Relaxed crystal structures

Y2NiRh3Ge4 (P-4m2), relaxed in r2SCAN:
{"group": "P-4m2", "cell": {"a": 4.089, "c": 10.219}, "sites": [["Y", "2g", 0, 0.5, 0.2464], ["Ni", "1a", 0, 0, 0], ["Rh", "1b", 0.5, 0.5, 0], ["Rh", "1c", 0.5, 0.5, 0.5], ["Rh", "1d", 0, 0, 0.5], ["Ge", "2g", 0, 0.5, 0.63], ["Ge", "2g", 0, 0.5, 0.8752]]}

YMnNi2Ge2 (P-3m1), relaxed in r2SCAN:
{"group": "P-3m1", "cell": {"a": 4.061, "c": 6.592}, "sites": [["Y", "1a", 0, 0, 0], ["Mn", "1b", 0, 0, 0.5], ["Ni", "2d", "1/3", "2/3", 0.334], ["Ge", "2d", "2/3", "1/3", 0.2857]]}

YMnNi2As2 (P-3m1), relaxed in r2SCAN:
{"group": "P-3m1", "cell": {"a": 4.027, "c": 6.7}, "sites": [["Y", "1a", 0, 0, 0], ["Mn", "1b", 0, 0, 0.5], ["Ni", "2d", "1/3", "2/3", 0.333], ["As", "2d", "2/3", "1/3", 0.2697]]}

YMnNiSi2 (P4/nmm), relaxed in r2SCAN:
{"group": "P4/nmm", "origin": 2, "cell": {"a": 3.968, "c": 10.042}, "sites": [["Y", "2c", 0.25, 0.25, 0.7352], ["Mn", "2a", 0.75, 0.25, 0], ["Ni", "2b", 0.75, 0.25, 0.5], ["Si", "2c", 0.25, 0.25, 0.1462], ["Si", "2c", 0.25, 0.25, 0.388]]}

YFeNi2Ge2 (P-3m1), relaxed in r2SCAN:
{"group": "P-3m1", "cell": {"a": 4.028, "c": 6.597}, "sites": [["Y", "1a", 0, 0, 0], ["Fe", "1b", 0, 0, 0.5], ["Ni", "2d", "1/3", "2/3", 0.3432], ["Ge", "2d", "2/3", "1/3", 0.2829]]}

Y2MnNi3 (P-3m1), relaxed in r2SCAN:
{"group": "P-3m1", "cell": {"a": 5.14, "c": 12.626}, "sites": [["Y", "2c", 0, 0, 0.3615], ["Y", "2d", "1/3", "2/3", 0.0344], ["Y", "2d", "1/3", "2/3", 0.2752], ["Mn", "3f", 0.5, 0, 0.5], ["Ni", "1a", 0, 0, 0], ["Ni", "2d", "2/3", "1/3", 0.3264], ["Ni", "6i", 0.8337, 0.1663, 0.1614]]}

Y2MnNiSi2 (P21/m), relaxed in r2SCAN:
{"group": "P2_1/m", "cell": {"a": 6.933, "b": 4.175, "c": 7.476, "beta": 92.51}, "sites": [["Y", "2e", 0.004, 0.25, 0.6806], ["Y", "2e", 0.5, 0.25, 0.7874], ["Mn", "2e", 0.157, 0.25, 0.0725], ["Ni", "2e", 0.6762, 0.25, 0.4265], ["Si", "2e", 0.3036, 0.25, 0.411], ["Si", "2e", 0.7847, 0.25, 0.1105]]}

YMnNiGe2 (P4/nmm), relaxed in r2SCAN:
{"group": "P4/nmm", "origin": 2, "cell": {"a": 4.051, "c": 10.374}, "sites": [["Y", "2c", 0.25, 0.25, 0.7304], ["Mn", "2a", 0.75, 0.25, 0], ["Ni", "2b", 0.75, 0.25, 0.5], ["Ge", "2c", 0.25, 0.25, 0.1449], ["Ge", "2c", 0.25, 0.25, 0.3883]]}

Y2MnNi2Si5 (Ibam), relaxed in r2SCAN:
{"group": "Ibam", "cell": {"a": 9.663, "b": 11.233, "c": 5.542}, "sites": [["Y", "8j", 0.2643, 0.3696, 0], ["Ni", "8j", 0.1102, 0.136, 0], ["Mn", "4b", 0.5, 0, 0.25], ["Si", "4a", 0, 0, 0.25], ["Si", "8g", 0, 0.2691, 0.25], ["Si", "8j", 0.3424, 0.107, 0]]}

Y2MnNi2Ge5 (Ibam), relaxed in r2SCAN:
{"group": "Ibam", "cell": {"a": 9.893, "b": 11.658, "c": 5.821}, "sites": [["Y", "8j", 0.2686, 0.3676, 0], ["Ni", "8j", 0.104, 0.1384, 0], ["Mn", "4b", 0.5, 0, 0.25], ["Ge", "4a", 0, 0, 0.25], ["Ge", "8g", 0, 0.2713, 0.25], ["Ge", "8j", 0.3315, 0.1021, 0]]}
